Relaxed structures: GaSb/In0.625Al0.1875Ga0.1875As0.5Sb0.5 on GaSb(001)

Each layer is strained to the substrate's lattice, and an alloy is one quasirandom cell.

Bulk In0.625Al0.1875Ga0.1875As0.5Sb0.5, strained in its (001) plane (3 Al, 8 As, 3 Ga, 10 In and 8 Sb atoms), relaxed in r2SCAN+rVV10:
32
Lattice="8.6394 0 0 0 8.6394 0 0 0 12.3617" pbc="T T T"
Al 4.263 4.307 0.68
Ga 4.34 0.026 0.78
In 0.083 4.385 0.774
In 8.609 8.601 0.873
As 2.318 4.343 2.169
As 2.298 8.626 2.175
As 6.331 0.059 2.277
Sb 6.366 4.257 2.296
In 2.245 2.164 3.648
In 2.331 6.486 3.744
Ga 6.385 2.04 3.751
In 6.32 6.587 3.859
Sb 8.576 2.102 5.199
Sb 0.029 6.511 5.329
Sb 4.369 2.129 5.449
As 4.294 6.518 5.534
Al 4.339 4.424 6.848
In 8.577 4.263 6.944
Al 4.239 8.545 6.962
In 0.083 0.034 7.066
Sb 2.264 4.342 8.462
As 2.307 8.601 8.475
Sb 6.354 0.048 8.575
Sb 6.329 4.265 8.589
In 2.333 2.057 10.043
Ga 6.285 2.146 10.16
In 2.238 6.57 10.164
In 6.437 6.485 10.27
Sb 8.572 2.138 11.493
As 0.038 6.526 11.638
As 4.367 2.136 11.73
As 4.312 6.511 11.83

A superlattice of the two layers (4 Al, 12 As, 29 Ga, 15 In and 36 Sb atoms), relaxed in r2SCAN:
96
Lattice="8.6394 0 0 0 8.6394 0 0 0 36.8772" pbc="T T T"
Ga 0.014 0.012 0.804
Ga 8.626 4.302 0.758
Ga 4.338 4.397 0.754
Ga 4.316 8.564 0.791
Sb 2.168 0.004 2.325
Sb 2.163 4.312 2.273
Sb 6.481 4.34 2.306
Sb 6.481 8.619 2.312
Ga 2.179 2.172 3.828
Ga 6.466 2.161 3.811
Ga 2.151 6.465 3.82
Ga 6.493 6.479 3.854
Sb -0.001 2.164 5.333
Sb 4.326 2.165 5.365
Sb 0.01 6.476 5.369
Sb 4.314 6.475 5.354
Ga 0.003 0.008 6.873
Ga 0.002 4.312 6.879
Ga 4.32 4.323 6.89
Ga 4.318 8.637 6.882
Sb 2.156 0.004 8.41
Sb 6.485 0.002 8.406
Sb 2.156 4.317 8.411
Sb 6.486 4.319 8.407
Ga 2.154 2.162 9.941
Ga 6.486 2.163 9.936
Ga 2.152 6.48 9.936
Ga 6.488 6.478 9.931
Sb 4.323 6.478 11.447
Sb 4.321 2.164 11.451
Sb 8.639 2.166 11.479
Sb 8.636 6.475 11.475
Ga 4.326 0.001 12.964
Ga 0.002 4.323 13.024
Ga 4.316 4.321 12.979
Ga 8.631 8.638 12.999
Sb 6.461 0.007 14.519
Sb 2.18 4.328 14.538
Sb 6.457 4.319 14.526
Sb 2.175 8.632 14.489
Ga 2.185 2.133 16.024
Ga 6.442 6.486 16.043
Ga 6.45 2.161 16.063
Ga 2.194 6.507 16.057
Sb 0.014 2.149 17.512
Sb 8.63 6.505 17.503
Sb 4.298 2.146 17.615
Sb 4.327 6.502 17.638
Ga 4.321 0.015 19.194
In 0.066 4.336 19.217
Al 4.242 4.313 19.152
In 8.613 0.002 19.282
As 2.291 4.355 20.63
As 2.29 8.613 20.614
As 6.327 0.07 20.69
Sb 6.356 4.241 20.748
In 2.248 2.157 22.089
Ga 6.376 2.026 22.2
In 2.305 6.492 22.207
In 6.329 6.597 22.283
Sb 8.574 2.093 23.639
Sb 0.012 6.512 23.794
Sb 4.365 2.127 23.899
As 4.3 6.522 23.963
Al 4.338 4.43 25.285
In 8.567 4.25 25.389
Al 4.24 8.54 25.403
In 0.085 0.039 25.521
Sb 2.265 4.341 26.898
As 2.314 8.597 26.919
Sb 6.349 0.048 27.02
Sb 6.319 4.264 27.034
In 2.345 2.056 28.482
Ga 6.281 2.145 28.603
In 2.245 6.565 28.607
In 6.434 6.485 28.715
Sb 8.576 2.137 29.919
As 0.042 6.531 30.068
As 4.37 2.135 30.183
As 4.313 6.511 30.289
Al 4.261 4.302 31.497
Ga 4.348 0.029 31.609
In 0.096 4.386 31.552
In 8.611 8.604 31.663
As 2.306 4.335 32.979
As 2.285 8.632 32.986
As 6.358 0.057 33.104
Sb 6.389 4.255 33.077
In 2.21 2.162 34.471
In 2.316 6.487 34.541
Ga 6.438 2.063 34.552
In 6.342 6.561 34.663
Sb 8.576 2.135 36.102
Sb 4.392 2.144 36.191
Sb 0.037 6.496 36.175
As 4.294 6.495 36.293
